Relaxed surfaces of Ru6Sc8Sb2BaSr (P4mm)

Miller indices refer to the conventional cell with roughly a = 4.6 Å, c = 18.4 Å. A slab's termination, or an adsorbate's site, needn't be the most stable one. Unless it was free, the lattice is the bulk crystal's, which may come from another functional.

A (001) slab (1 Ba, 6 Ru, 2 Sb, 8 Sc and 1 Sr atoms), relaxed in r2SCAN with the first 10 atoms held:
18
Lattice="4.5839 0 0 0 4.5839 0 0 0 31.3621" pbc="T T F"
Ru 0 0 12.306
Ru 2.292 2.292 12.354
Sc 2.292 0 13.995
Sc 0 2.292 13.995
Ru 0 0 15.558
Ru 2.292 2.292 15.56
Sc 2.292 0 17.128
Sc 0 2.292 17.128
Ru 0 0 18.764
Ru 2.292 2.292 18.804
Sr 0 0 7.942
Sb 2.292 2.292 8.729
Sc 2.292 0 10.899
Sc 0 2.292 10.899
Sc 2.292 0 20.222
Sc 0 2.292 20.222
Sb 0 0 22.315
Ba 2.292 2.292 23.467

A (212) slab (6 Ba, 36 Ru, 12 Sb, 48 Sc and 6 Sr atoms), relaxed in r2SCAN with the first 40 atoms held:
108
Lattice="10.25 0 0 2.05 18.92 0 0 0 27.6562" pbc="T T F"
Sb 6.15 14.046 11.718
Sb 3.075 9.165 11.751
Sc 5.125 3.753 11.903
Ru 9.225 17.756 11.944
Ru 10.25 2.227 12.241
Sc 8.2 6.997 12.232
Sc 4.1 16.366 12.253
Ru 3.075 5.577 12.548
Sc 5.125 0.694 12.582
Sr 6.15 10.147 12.583
Sc 8.2 3.975 12.903
Ru 2.05 18.018 12.936
Ba 9.225 13.209 12.953
Ru 3.075 2.447 13.242
Sc 1.025 7.219 13.233
Sc 7.175 16.588 13.253
Ru 6.15 5.846 13.538
Sc 8.2 0.916 13.582
Sb 2.05 14.49 13.719
Sb 9.225 9.61 13.752
Sc 1.025 4.197 13.904
Ru 5.125 18.2 13.945
Ru 6.15 2.671 14.243
Sc 4.1 7.441 14.234
Sc 10.25 16.81 14.254
Ru 9.225 6.021 14.549
Sc 1.025 1.138 14.583
Sr 2.05 10.592 14.584
Sc 4.1 4.419 14.904
Ru 8.2 18.462 14.937
Ba 5.125 13.653 14.955
Ru 9.225 2.891 15.244
Sc 7.175 7.663 15.234
Sc 3.075 17.033 15.254
Ru 2.05 6.291 15.539
Sc 4.1 1.36 15.583
Sb 8.2 14.934 15.72
Sb 5.125 10.054 15.754
Sc 7.175 4.641 15.905
Ru 11.275 18.644 15.947
Sc 2.935 3.05 8.169
Sc 11.651 15.703 8.318
Ru 6.995 16.803 8.333
Sc 6.057 6.036 8.434
Sr 3.985 9.051 8.532
Ru 8.245 1.231 8.595
Ba 7.15 12.494 8.571
Sc 4.965 18.7 8.716
Ru 1.011 4.815 8.818
Sc 6.231 2.949 8.988
Ru 10.383 17.39 9.064
Ru 1.064 1.598 9.278
Sc 9.292 6.326 9.292
Sc 5.043 15.726 9.276
Sb 7.152 8.747 9.548
Ru 4.177 4.925 9.587
Sb 10.213 13.327 9.637
Sc 8.167 18.903 9.654
Sc 9.259 3.276 9.866
Ru 3 17.295 9.976
Sc 8.306 15.805 10.105
Ru 4.067 1.796 10.186
Sc 2.09 6.535 10.246
Ru 7.185 5.099 10.489
Sr 10.206 9.816 10.497
Sc 9.271 0.286 10.692
Ba 3.073 12.8 10.773
Sc 2.015 3.546 10.997
Ru 6.112 17.579 10.962
Ru 7.162 1.999 11.263
Sc 5.131 6.792 11.27
Sc 11.251 16.103 11.306
Sc 2.062 0.484 11.624
Ru 10.224 5.387 11.567
Sc 10.247 7.946 16.205
Sc 6.183 17.234 16.175
Ru 2.062 3.108 16.291
Sc 7.178 1.573 16.485
Ru 5.171 6.456 16.525
Sr 8.211 11.094 16.653
Sc 10.297 4.878 16.819
Sc 3.076 8.213 17.132
Ru 4.14 18.886 17.064
Sc 9.174 17.46 17.255
Ru 5.136 3.379 17.362
Ba 11.342 14.24 17.373
Sc 10.169 1.854 17.542
Ru 8.241 6.686 17.59
Ru 5.106 0.303 17.827
Sc 3.038 5.236 17.835
Sb 11.271 10.378 17.858
Sb 4.196 15.803 17.892
Ru 8.141 3.61 18.226
Sc 6.149 8.426 18.178
Sc 1.976 17.804 18.335
Sc 3.102 2.08 18.422
Ru 0.827 6.985 18.495
Ru 8.089 0.388 18.781
Sc 6.187 5.4 18.86
Ru 4.074 7.237 19.126
Sc 9.205 8.547 19.245
Ba 7.268 14.422 19.224
Sc 5.661 18.064 19.196
Ru 9.444 5.342 19.291
Sc 6.289 2.126 19.426
Sb 7.111 10.808 19.729
Sr 3.811 10.33 19.755
Sb 9.969 16.743 19.926

A (201) slab (5 Ba, 30 Ru, 10 Sb, 40 Sc and 5 Sr atoms), relaxed in r2SCAN with the first 30 atoms held:
90
Lattice="4.5839 0 0 0 37.2242 0 0 0 26.8145" pbc="T T F"
Ru 0 2.611 11.512
Ru 2.292 21.263 11.517
Sc 2.292 4.064 11.693
Sc 0 22.676 11.693
Sb 0 6.197 11.957
Ba 2.292 25.886 12.091
Sr 0 10.16 12.449
Sb 2.292 29.544 12.545
Sc 2.292 13.137 12.818
Sc 0 31.749 12.818
Ru 0 14.532 12.992
Ru 2.292 33.192 12.998
Sc 2.292 16.209 13.2
Sc 0 34.821 13.2
Ru 0 17.759 13.392
Ru 2.292 36.373 13.392
Sc 0 0.706 13.585
Sc 2.292 19.318 13.585
Ru 2.292 2.369 13.792
Ru 0 20.941 13.787
Sc 0 3.782 13.967
Sc 2.292 22.394 13.967
Sb 0 24.527 14.232
Ba 2.292 6.991 14.365
Sr 0 28.489 14.724
Sb 2.292 10.65 14.819
Sc 0 12.855 15.093
Sc 2.292 31.467 15.093
Ru 2.292 14.298 15.272
Ru 0 32.862 15.266
Sr 0 10.916 7.727
Sb 2.292 30.677 7.902
Sc 2.292 13.783 8.346
Sc 0 32.34 8.268
Ru 0 15.133 8.622
Ru 2.292 33.773 8.603
Sc 2.292 16.808 8.783
Sc 0 35.361 8.787
Ru 0 18.37 9.017
Ru 2.292 36.847 9.003
Sc 0 1.218 9.152
Sc 2.292 19.92 9.165
Ru 2.292 2.879 9.4
Ru 0 21.475 9.368
Sc 2.292 23.047 9.444
Sc 0 4.256 9.468
Ba 2.292 7.448 9.559
Sb 0 24.865 9.627
Sr 0 29.024 9.792
Sb 2.292 11.21 10.209
Sc 0 13.393 10.544
Sc 2.292 31.99 10.551
Ru 2.292 14.876 10.747
Ru 0 33.428 10.754
Sc 0 16.492 10.974
Sc 2.292 35.07 10.983
Ru 2.292 18.055 11.148
Ru 0 36.644 11.151
Sc 2.292 0.973 11.359
Sc 0 19.614 11.357
Sc 0 15.931 15.425
Sc 2.292 34.523 15.427
Ru 2.292 17.479 15.632
Ru 0 36.079 15.636
Sc 2.292 0.419 15.809
Sc 0 19.054 15.801
Ru 0 2.045 16.049
Ru 2.292 20.688 16.03
Sc 0 22.136 16.246
Sc 2.292 3.508 16.259
Sb 0 5.589 16.619
Ba 2.292 25.325 17.094
Sb 2.292 29.231 17.109
Sr 0 9.615 17.164
Sc 2.292 12.611 17.318
Sc 0 31.089 17.338
Ru 0 14.002 17.381
Ru 2.292 32.659 17.413
Sc 2.292 15.659 17.628
Sc 0 34.208 17.623
Ru 0 17.261 17.778
Ru 2.292 35.753 17.773
Sc 0 0.087 17.999
Sc 2.292 18.742 17.992
Ru 2.292 1.752 18.176
Ru 0 20.329 18.188
Sc 0 3.09 18.49
Sc 2.292 21.758 18.513
Sb 0 23.379 18.941
Ba 2.292 6.12 19.164

A (112) slab (4 Ba, 24 Ru, 8 Sb, 32 Sc and 4 Sr atoms), relaxed in r2SCAN with the first 28 atoms held:
72
Lattice="6.4827 0 0 0 19.5751 0 0 0 27.1274" pbc="T T F"
Sb 0 4.282 11.235
Ba 3.241 5.305 11.595
Sc 1.621 11.417 12.022
Sc 4.862 11.417 12.022
Ru 3.241 16.349 12.035
Ru 0 16.351 12.036
Sc 1.621 1.717 12.053
Sc 4.862 1.717 12.053
Sr 0 8.05 12.558
Sb 3.241 8.784 12.816
Sc 1.621 14.338 13.047
Sc 4.862 14.338 13.047
Ru 0 19.412 13.111
Ru 3.241 19.374 13.097
Ru 0 12.207 14.017
Ru 3.241 12.252 14.033
Sc 1.621 17.294 14.085
Sc 4.862 17.294 14.085
Sb 3.241 3.208 14.294
Ba 0 4.232 14.653
Sc 1.621 0.644 15.111
Sc 4.862 0.644 15.111
Sc 1.621 10.344 15.081
Sc 4.862 10.344 15.081
Ru 0 15.276 15.094
Ru 3.241 15.278 15.095
Sr 3.241 6.976 15.616
Sb 0 7.711 15.874
Sc 1.612 19.057 8.146
Sc 4.87 19.057 8.146
Sb 3.241 5.191 8.156
Ru 0 14.423 8.23
Ru 3.241 14.407 8.216
Ba 0 6.329 8.26
Sc 1.594 12.571 8.891
Sc 4.888 12.571 8.891
Ru 0 17.28 9.035
Sc 1.652 2.672 9.09
Sc 4.831 2.672 9.09
Ru 3.241 17.321 9.055
Sr 3.241 8.989 9.478
Sb 0 9.827 9.574
Ru 0 0.771 9.928
Ru 3.241 0.821 9.977
Sc 1.629 15.358 10.063
Sc 4.854 15.358 10.063
Ru 0 13.31 11.016
Ru 3.241 13.262 10.981
Sc 1.612 18.335 11.097
Sc 4.871 18.335 11.097
Sc 1.612 13.294 16.035
Sc 4.871 13.294 16.035
Ru 0 18.313 16.116
Ru 3.241 18.357 16.147
Sc 1.63 16.266 17.064
Sc 4.853 16.266 17.064
Ru 3.241 11.232 17.155
Ru 0 11.29 17.21
Sb 0 2.158 17.584
Ba 3.241 3.206 17.863
Sc 1.646 9.408 18.05
Sc 4.836 9.408 18.05
Ru 3.241 14.305 18.072
Ru 0 14.353 18.098
Sc 1.593 19.044 18.235
Sc 4.89 19.044 18.235
Sr 0 5.876 18.688
Sb 3.241 6.799 18.907
Ru 0 17.19 18.901
Ru 3.241 17.201 18.914
Sc 1.612 12.59 18.998
Sc 4.871 12.59 18.998

A (100) slab (3 Ba, 18 Ru, 6 Sb, 24 Sc and 3 Sr atoms), relaxed in r2SCAN with the first 18 atoms held:
54
Lattice="4.5839 0 0 0 18.4705 0 0 0 27.2598" pbc="T T F"
Sc 2.292 1.564 12.484
Ru 0 3.2 12.484
Sc 2.292 4.664 12.484
Sb 0 6.813 12.484
Sr 0 10.806 12.484
Sc 2.292 13.806 12.484
Ru 0 15.212 12.484
Sc 2.292 16.902 12.484
Ru 0 18.464 12.484
Sc 0 1.564 14.776
Ru 2.292 3.24 14.776
Sc 0 4.664 14.776
Ba 2.292 7.898 14.776
Sb 2.292 11.585 14.776
Sc 0 13.806 14.776
Ru 2.292 15.26 14.776
Sc 0 16.902 14.776
Ru 2.292 18.466 14.776
Sb 0 6.484 7.731
Sr 0 10.791 7.697
Sc 2.292 4.667 7.861
Sc 2.292 1.569 8.031
Ru 0 3.146 8.02
Sc 2.292 13.841 7.958
Sc 2.292 16.921 8.031
Ru 0 0.039 8.068
Ru 0 15.234 8.065
Ba 2.292 7.79 9.983
Sb 2.292 11.5 10.059
Ru 2.292 0.004 10.218
Sc 0 1.583 10.244
Ru 2.292 3.259 10.201
Sc 0 4.684 10.154
Sc 0 13.763 10.172
Ru 2.292 15.262 10.206
Sc 0 16.899 10.245
Sc 2.292 1.553 17.015
Sc 2.292 16.861 17.019
Ru 0 18.44 17.045
Ru 0 3.19 17.053
Sc 2.292 4.72 17.087
Sc 2.292 13.754 17.087
Ru 0 15.168 17.061
Sr 0 10.814 17.162
Sb 0 7.086 17.333
Sc 0 1.511 19.236
Ru 2.292 3.203 19.183
Sc 0 4.607 19.233
Ru 2.292 15.275 19.229
Sc 0 16.85 19.233
Ru 2.292 18.397 19.191
Sb 2.292 11.804 19.417
Sc 0 13.733 19.37
Ba 2.292 8.083 19.666

A (201) slab (5 Ba, 30 Ru, 10 Sb, 40 Sc and 5 Sr atoms), relaxed in r2SCAN with the first 34 atoms held:
90
Lattice="4.5839 0 0 0 37.2242 0 0 0 27.039" pbc="T T F"
Ru 0 17.759 11.476
Ru 2.292 36.373 11.476
Sc 0 0.706 11.669
Sc 2.292 19.318 11.669
Ru 2.292 2.369 11.875
Ru 0 20.941 11.87
Sc 0 3.782 12.051
Sc 2.292 22.394 12.051
Sb 0 24.527 12.315
Ba 2.292 6.991 12.449
Sr 0 28.489 12.807
Sb 2.292 10.65 12.903
Sc 0 12.855 13.177
Sc 2.292 31.467 13.177
Ru 0 32.862 13.35
Ru 2.292 14.298 13.356
Sc 0 15.926 13.558
Sc 2.292 34.538 13.558
Ru 2.292 17.479 13.75
Ru 0 36.089 13.75
Sc 2.292 0.423 13.944
Sc 0 19.035 13.944
Ru 0 2.046 14.145
Ru 2.292 20.699 14.15
Sc 2.292 3.499 14.325
Sc 0 22.111 14.325
Sb 0 5.632 14.59
Ba 2.292 25.321 14.724
Sr 0 9.595 15.082
Sb 2.292 28.98 15.178
Sc 2.292 12.572 15.451
Sc 0 31.184 15.451
Ru 0 13.967 15.624
Ru 2.292 32.627 15.63
Ba 2.292 7.876 7.814
Sr 0 29.239 8.089
Sb 2.292 11.41 8.344
Sc 0 13.353 8.61
Sc 2.292 32.096 8.672
Ru 2.292 14.872 8.949
Ru 0 33.446 8.974
Sc 0 16.419 9.128
Sc 2.292 35.098 9.126
Ru 2.292 17.948 9.33
Ru 0 36.636 9.333
Sc 2.292 0.978 9.485
Sc 0 19.531 9.473
Ru 0 2.542 9.717
Sb 0 6.177 9.75
Ru 2.292 21.189 9.742
Sc 2.292 4.058 9.804
Sc 0 22.57 9.829
Ba 2.292 25.762 9.905
Sr 0 10.242 10.488
Sb 2.292 29.559 10.576
Sc 2.292 13.099 10.884
Sc 0 31.716 10.896
Ru 0 14.496 11.079
Ru 2.292 33.186 11.1
Sc 2.292 16.176 11.327
Sc 0 34.808 11.328
Sc 2.292 15.638 15.785
Sc 0 34.261 15.783
Ru 0 17.196 15.994
Ru 2.292 35.808 15.988
Sc 0 0.157 16.16
Sc 2.292 18.778 16.166
Ru 2.292 1.791 16.387
Ru 0 20.389 16.406
Sc 0 3.236 16.603
Sc 2.292 21.909 16.607
Sb 0 23.926 16.956
Sr 0 27.781 17.412
Ba 2.292 6.442 17.471
Sb 2.292 10.342 17.472
Sc 0 12.204 17.696
Sc 2.292 30.912 17.678
Ru 0 32.325 17.738
Ru 2.292 13.763 17.773
Sc 0 15.329 17.975
Sc 2.292 33.977 17.98
Ru 2.292 16.875 18.128
Ru 0 35.586 18.136
Sc 0 18.448 18.364
Sc 2.292 37.067 18.351
Ru 0 1.435 18.544
Ru 2.292 20.076 18.488
Sc 0 21.516 18.774
Sc 2.292 2.862 18.867
Sb 0 4.493 19.29

A (101) slab (3 Ba, 18 Ru, 6 Sb, 24 Sc and 3 Sr atoms), relaxed in r2SCAN with the first 26 atoms held:
54
Lattice="4.5839 0 0 0 19.0308 0 0 0 30.222" pbc="T T F"
Sc 2.292 18.341 12.16
Sb 2.292 9.588 12.349
Ru 0 0.897 12.554
Sc 2.292 2.318 12.906
Sc 0 11.744 12.884
Ru 2.292 13.155 13.234
Sb 0 4.404 13.424
Sc 0 14.748 13.63
Ru 2.292 16.267 14.007
Sr 0 8.28 14.386
Sc 0 17.789 14.384
Ru 2.292 0.384 14.788
Sc 0 1.766 15.131
Sc 2.292 11.192 15.109
Ru 0 12.556 15.447
Ba 2.292 4.905 15.91
Sc 2.292 14.196 15.854
Ru 0 15.713 16.231
Sc 2.292 17.237 16.609
Sb 2.292 8.483 16.798
Ru 0 18.824 17.003
Sc 0 10.64 17.333
Sc 2.292 1.214 17.355
Ru 2.292 12.051 17.683
Sb 0 3.3 17.873
Sc 0 13.644 18.079
Sb 2.292 11.308 7.874
Sc 0 12.93 8.415
Ru 2.292 14.306 8.932
Sc 0 15.85 9.309
Sr 0 9.625 9.704
Ru 2.292 17.289 9.68
Sc 0 18.853 10.013
Ru 2.292 1.445 10.475
Sc 0 2.798 10.723
Sc 2.292 12.308 10.662
Ru 0 13.675 11.024
Ba 2.292 5.91 11.207
Sc 2.292 15.288 11.459
Ru 0 16.823 11.796
Ru 2.292 15.152 18.438
Sc 0 16.69 18.777
Sr 0 7.194 18.961
Ru 2.292 18.289 19.211
Sc 2.292 10.114 19.518
Sc 0 0.643 19.588
Ru 0 11.482 19.755
Sc 2.292 13.1 20.215
Ru 0 14.672 20.552
Ba 2.292 3.547 20.687
Sc 2.292 16.105 20.923
Ru 0 17.652 21.31
Sc 2.292 19.02 21.808
Sb 0 1.544 22.425

A (213) slab (6 Ba, 36 Ru, 12 Sb, 48 Sc and 6 Sr atoms), relaxed in r2SCAN with the first 44 atoms held:
108
Lattice="10.25 0 0 -2.05 19.4674 0 0 0 27.0367" pbc="T T F"
Ru 7.175 2.918 11.317
Ru 2.05 19.022 11.357
Sc 2.05 1.43 11.813
Sc 5.125 4.727 11.795
Sc 8.2 7.987 11.79
Sr 6.15 11.157 11.815
Sc 7.175 17.633 11.819
Ba -1.025 14.241 11.868
Ru 3.075 6.608 12.249
Ru 0 3.244 12.289
Ru 5.125 19.308 12.342
Sb 2.05 15.594 12.498
Sc 5.125 1.754 12.785
Sc 8.2 5.05 12.768
Sc 1.025 8.311 12.763
Sc 0 17.957 12.792
Sb -1.025 10.743 13.033
Ru 6.15 6.977 13.207
Ru 0 0.202 13.302
Ru 3.075 3.566 13.262
Sc 1.025 5.374 13.74
Sc 4.1 8.635 13.735
Sc 8.2 2.078 13.758
Sr 2.05 11.805 13.76
Ba 5.125 14.888 13.813
Sc 3.075 18.281 13.764
Ru 6.15 3.891 14.234
Ru 9.225 7.255 14.194
Ru 3.075 0.488 14.287
Sb 8.2 16.241 14.443
Sc 1.025 2.402 14.73
Sc 4.1 5.698 14.713
Sc 7.175 8.959 14.708
Sc 6.15 18.604 14.737
Sb 5.125 11.39 14.978
Ru 6.15 0.85 15.247
Ru 9.225 4.213 15.207
Ru 2.05 7.625 15.152
Sc 4.1 2.725 15.703
Sc 7.175 6.022 15.685
Sc 0 9.282 15.68
Sr 8.2 12.453 15.705
Sc -1.025 18.928 15.709
Ba 1.025 15.536 15.759
Ba 7.139 12.918 7.703
Sr 3.937 9.598 7.84
Sc 5.175 16.969 7.857
Sc 10.184 0.397 8.072
Sc 2.964 3.667 8.096
Sc 6.065 6.662 8.096
Ru 1.036 5.416 8.623
Sb -0.199 14.275 8.559
Ru 8.234 1.889 8.661
Ru 3.169 17.947 8.815
Sc 9.307 7.022 8.936
Sb 7.167 9.419 8.945
Sc 3.083 0.489 9.016
Sc 6.184 3.681 8.992
Sc 8.123 16.641 9.035
Ru 1.086 2.309 9.363
Ru 4.183 5.665 9.362
Ba 3.028 13.798 9.393
Ru 6.226 18.508 9.383
Sc 9.283 4.052 9.847
Sr -0.039 10.654 9.772
Sc 1.005 16.901 9.843
Sc 2.091 7.337 9.881
Sc 6.198 0.74 9.968
Ru 7.192 5.926 10.24
Ru 4.095 2.611 10.27
Ru -1.019 18.659 10.307
Sb 6.127 14.769 10.454
Sc 9.241 1.139 10.939
Sc 2.037 4.439 10.919
Sc 5.121 7.698 10.851
Sc 4.166 17.179 10.892
Sb 3.052 10.149 10.989
Ru -0.02 6.319 11.292
Ru 5.169 7.813 16.124
Ru 2.097 4.48 16.24
Ru 9.219 1.199 16.267
Sc 7.171 3.036 16.472
Sc 0.054 6.332 16.535
Sb 4.169 16.901 16.535
Sc 3.091 9.616 16.605
Sc 2.083 19.266 16.816
Sb 1.026 11.872 16.994
Ru 2.009 1.498 17.221
Ru 5.142 4.807 17.213
Ru 8.212 8.174 17.167
Sc 7.189 0.173 17.621
Sc 0.003 3.47 17.573
Sc 3.066 6.657 17.57
Sc 6.103 9.932 17.621
Sr 4.082 13.007 17.849
Ru 5.373 1.92 17.97
Ru 0.771 8.524 18.041
Ba 7.339 16.099 17.996
Ru 8.112 5.046 18.123
Sb -0.078 18.095 18.38
Sc 3.226 3.418 18.502
Sc 6.115 6.912 18.571
Sc -1.064 10.211 18.583
Sc -0.007 0.726 18.668
Ru 4.111 8.77 18.651
Ru 7.953 2.552 18.79
Sb 7.155 12.5 18.799
Ru 9.438 6.861 18.892

A (203) slab (5 Ba, 30 Ru, 10 Sb, 40 Sc and 5 Sr atoms), relaxed in r2SCAN with the first 56 atoms held:
90
Lattice="4.5839 0 0 0 39.4175 0 0 0 31.3189" pbc="T T F"
Sb 2.292 8.458 12.196
Ru 0 15.705 12.448
Ru 2.292 35.416 12.449
Sc 0 10.54 12.971
Sc 2.292 17.177 12.996
Sc 2.292 30.249 12.971
Sc 0 36.885 12.996
Ba 2.292 23.912 13.058
Ru 2.292 11.903 13.478
Ru 0 31.566 13.461
Ru 0 18.709 13.566
Ru 2.292 38.456 13.581
Sc 0 0.373 14.077
Sr 0 6.929 14.072
Sc 0 13.441 14.051
Sc 2.292 20.081 14.077
Sc 2.292 33.15 14.051
Sb 2.292 27.367 14.344
Ru 2.292 14.907 14.597
Ru 0 34.614 14.596
Sb 0 22.096 14.827
Sc 2.292 9.741 15.119
Sc 0 16.377 15.144
Sc 0 29.449 15.119
Sc 2.292 36.086 15.144
Ba 2.292 3.404 15.206
Ru 0 11.058 15.609
Ru 2.292 30.812 15.626
Ru 2.292 17.948 15.729
Ru 0 37.618 15.714
Sc 2.292 12.641 16.199
Sc 0 19.282 16.225
Sr 0 25.838 16.22
Sc 0 32.35 16.199
Sc 2.292 38.991 16.225
Sb 2.292 6.859 16.492
Ru 0 14.106 16.744
Ru 2.292 33.816 16.745
Sb 0 1.587 16.975
Sc 0 8.941 17.267
Sc 2.292 15.577 17.292
Sc 2.292 28.65 17.267
Sc 0 35.286 17.292
Ba 2.292 22.313 17.354
Ru 2.292 10.304 17.774
Ru 0 29.967 17.757
Ru 0 17.11 17.862
Ru 2.292 36.857 17.876
Sc 0 11.842 18.347
Sc 2.292 31.55 18.347
Sr 0 5.33 18.368
Sc 2.292 18.482 18.373
Sc 0 38.191 18.373
Ru 2.292 13.308 18.893
Ru 0 33.015 18.892
Sb 0 20.497 19.123
Sb 2.292 10.598 7.972
Sc 0 12.182 8.666
Ru 2.292 13.514 9.326
Sr 0 8.744 9.661
Sc 0 15.005 9.87
Sb 2.292 29.584 10.088
Ru 2.292 16.402 10.408
Sc 2.292 11.341 10.827
Sc 0 31.148 10.792
Sc 0 17.922 10.918
Ru 0 12.662 11.337
Ru 2.292 32.448 11.473
Ru 2.292 19.481 11.564
Sr 0 27.715 11.703
Sc 2.292 14.218 11.947
Sc 0 20.813 11.959
Sc 0 33.96 11.989
Sc 2.292 8.173 19.378
Sc 0 14.793 19.393
Sc 2.292 34.467 19.352
Ba 2.292 1.528 19.816
Ru 0 9.513 19.769
Ru 0 35.978 19.872
Ru 2.292 16.339 20.003
Sc 2.292 11.066 20.411
Sc 0 17.665 20.529
Sc 2.292 37.276 20.531
Ru 0 12.591 20.927
Sb 0 38.775 21.291
Sc 2.292 13.978 21.463
Ba 2.292 20.433 21.857
Ru 0 15.47 22.016
Sc 2.292 16.788 22.668
Sb 0 18.321 23.422
